Relaxed structures from a DFT study of these cases:
- the sublimation Al2(tBu)2(NEtMe)2Cl2(s) → Al2(tBu)2(NEtMe)2Cl2(g); molecular crystal, 4 formula units per primitive cell
- the sublimation 1/2 Al2(tBu)2(NEtMe)2Cl2(s) → AlC7ClH17N(g); molecular crystal, 4 formula units per primitive cell
- solid Al2(tBu)2(NEtMe)2Cl2; molecular crystal, 4 formula units per primitive cell
- gaseous Al2(tBu)2(NEtMe)2Cl2; 4 formula units per primitive cell
- gaseous AlC7ClH17N, the monomer of Al2(tBu)2(NEtMe)2Cl2; 4 formula units per primitive cell

They can include metastable forms, forms that only their symmetry keeps from distorting, and reference structures, such as a clean host or a free molecule. Many lattices were held, and may come from another functional.

The crystal (AlC7ClH17N), relaxed in rev-vdW-DF2 with the lattice free:
{"group": "P-42_1c", "cell": {"a": 11.899, "c": 14.348}, "sites": [["Al", "8e", 0.0086, 0.3831, 0.8979], ["C", "8e", 0.0109, 0.6586, 0.2841], ["C", "8e", 0.011, 0.2464, 0.8174], ["C", "8e", 0.0169, 0.2622, 0.7113], ["C", "8e", 0.0206, 0.7093, 0.4489], ["C", "8e", 0.0741, 0.2045, 0.4461], ["C", "8e", 0.0972, 0.8192, 0.8408], ["C", "8e", 0.1123, 0.1748, 0.8478], ["Cl", "8e", 0.0133, 0.3366, 0.0438], ["H", "8e", 0.0102, 0.5895, 0.2332], ["H", "8e", 0.0179, 0.1783, 0.677], ["H", "8e", 0.0261, 0.6727, 0.5191], ["H", "8e", 0.0561, 0.692, 0.6831], ["H", "8e", 0.0597, 0.1412, 0.5008], ["H", "8e", 0.062, 0.2875, 0.2686], ["H", "8e", 0.0792, 0.1597, 0.379], ["H", "8e", 0.0878, 0.7084, 0.2723], ["H", "8e", 0.0931, 0.8885, 0.1896], ["H", "8e", 0.0933, 0.3067, 0.6883], ["H", "8e", 0.0972, 0.9013, 0.804], ["H", "8e", 0.102, 0.7512, 0.4346], ["H", "8e", 0.1052, 0.8378, 0.9158], ["H", "8e", 0.1117, 0.1555, 0.923], ["H", "8e", 0.1561, 0.2443, 0.46], ["H", "8e", 0.174, 0.774, 0.8189], ["H", "8e", 0.1934, 0.2159, 0.8317], ["N", "8e", 0.0078, 0.6148, 0.3813]]}

A free molecule (2 Al, 14 C, 2 Cl, 34 H and 2 N atoms), relaxed in rev-vdW-DF2:
54
pbc="F F F"
H -2.092 3.277 -2.912
H -2.13 3.071 -1.149
H -3.008 1.931 -2.212
H 4.52 0.478 1.714
H 3.883 -0.359 0.284
H 3.597 -1.02 1.922
H -3.032 -0.519 1.406
H -3.297 -0.048 3.096
H -1.824 -0.927 2.651
H -3.461 1.949 0.785
H -2.512 3.246 1.557
H -3.68 2.301 2.514
H -0.725 2.649 3.341
H -0.439 0.944 3.779
H -1.977 1.725 4.208
H 0.541 -3.334 -0.177
H 0.602 -4.12 -1.766
H -0.688 -2.958 -1.411
H 3.003 -2.658 -0.559
H 3.469 -1.765 -2.03
H 2.931 -3.46 -2.144
H 1.673 -1.183 -3.809
H -0.025 -1.662 -3.55
H 1.215 -2.904 -3.832
H -1.599 -1.129 -0.451
H -1.809 -0.786 -2.188
H -2.737 0.131 -0.967
H -0.118 -1.527 1.299
H 0.739 -0.869 2.716
H 1.606 -1.881 1.526
H -0.798 1.158 -3.18
H 0.058 2.345 -2.176
H 2.207 1.022 2.484
H 2.56 1.704 0.884
Cl 0.367 3.352 0.556
Cl 2.535 1.137 -1.989
C -2.091 2.528 -2.106
C 3.663 -0.096 1.33
C -2.521 -0.147 2.309
C -2.924 2.235 1.706
C -1.201 1.658 3.419
C 0.383 -3.161 -1.254
C 2.754 -2.498 -1.622
C 1.022 -1.934 -3.331
C -1.76 -0.326 -1.186
C 0.836 -1.102 1.641
C -0.822 1.688 -2.208
C 2.405 0.761 1.426
C -1.837 1.21 2.086
C 1.29 -2.057 -1.816
N -0.658 0.671 -1.121
N 1.171 0.122 0.868
Al -0.385 1.341 0.715
Al 1.12 -0.204 -1.077

A free molecule (1 Al, 7 C, 1 Cl, 17 H and 1 N atoms), relaxed in rev-vdW-DF2:
27
pbc="F F F"
H -1.821 -0.601 -0.928
H -1.673 -2.361 -1.164
H -1.114 -1.234 -2.428
H 2.195 -3.132 -2.836
H 2.144 -1.359 -2.641
H 0.739 -2.232 -3.308
H -1.806 1.718 -0.408
H -2.239 2.477 1.14
H -2.402 0.718 0.943
H 0.496 2.878 -0.241
H 1.506 2.653 1.212
H -0.008 3.585 1.312
H 0.639 1.194 3.174
H -0.966 0.424 3.067
H -0.834 2.195 3.188
H 0.452 -3.409 -1.07
H 1.862 -2.532 -0.446
Cl 2.646 -0.371 1.21
N 0.14 -1.362 -0.697
Al 0.66 -0.128 0.482
C -1.172 -1.388 -1.335
C 1.549 -2.282 -2.565
C -1.769 1.582 0.685
C 0.467 2.698 0.847
C -0.369 1.293 2.742
C 1.012 -2.454 -1.142
C -0.334 1.431 1.207

A free molecule (1 Al, 7 C, 1 Cl, 17 H and 1 N atoms), relaxed in rev-vdW-DF2:
27
pbc="F F F"
H -1.561 -0.923 -3.058
H -2.78 -1.52 -1.909
H -1.42 -2.573 -2.387
H -2.237 -2.362 1.813
H -3.111 -2.081 0.292
H -2.47 -0.697 1.213
H -0.07 0.472 1.956
H -0.469 2.122 1.421
H 0.993 1.829 2.391
H 2.423 2.978 0.705
H 1.011 3.316 -0.328
H 2.427 2.493 -1.01
H 3.033 0.104 -0.244
H 2.02 -0.742 0.951
H 2.99 0.664 1.443
H -0.123 -1.518 0.826
H -0.74 -2.882 -0.117
Cl 0.048 1.48 -3.041
N -0.883 -1.006 -1.062
Al 0.098 0.48 -1.166
C -1.702 -1.527 -2.151
C -2.268 -1.736 0.908
C 0.361 1.414 1.581
C 1.795 2.572 -0.112
C 2.369 0.251 0.623
C -0.94 -1.823 0.15
C 1.209 1.215 0.311
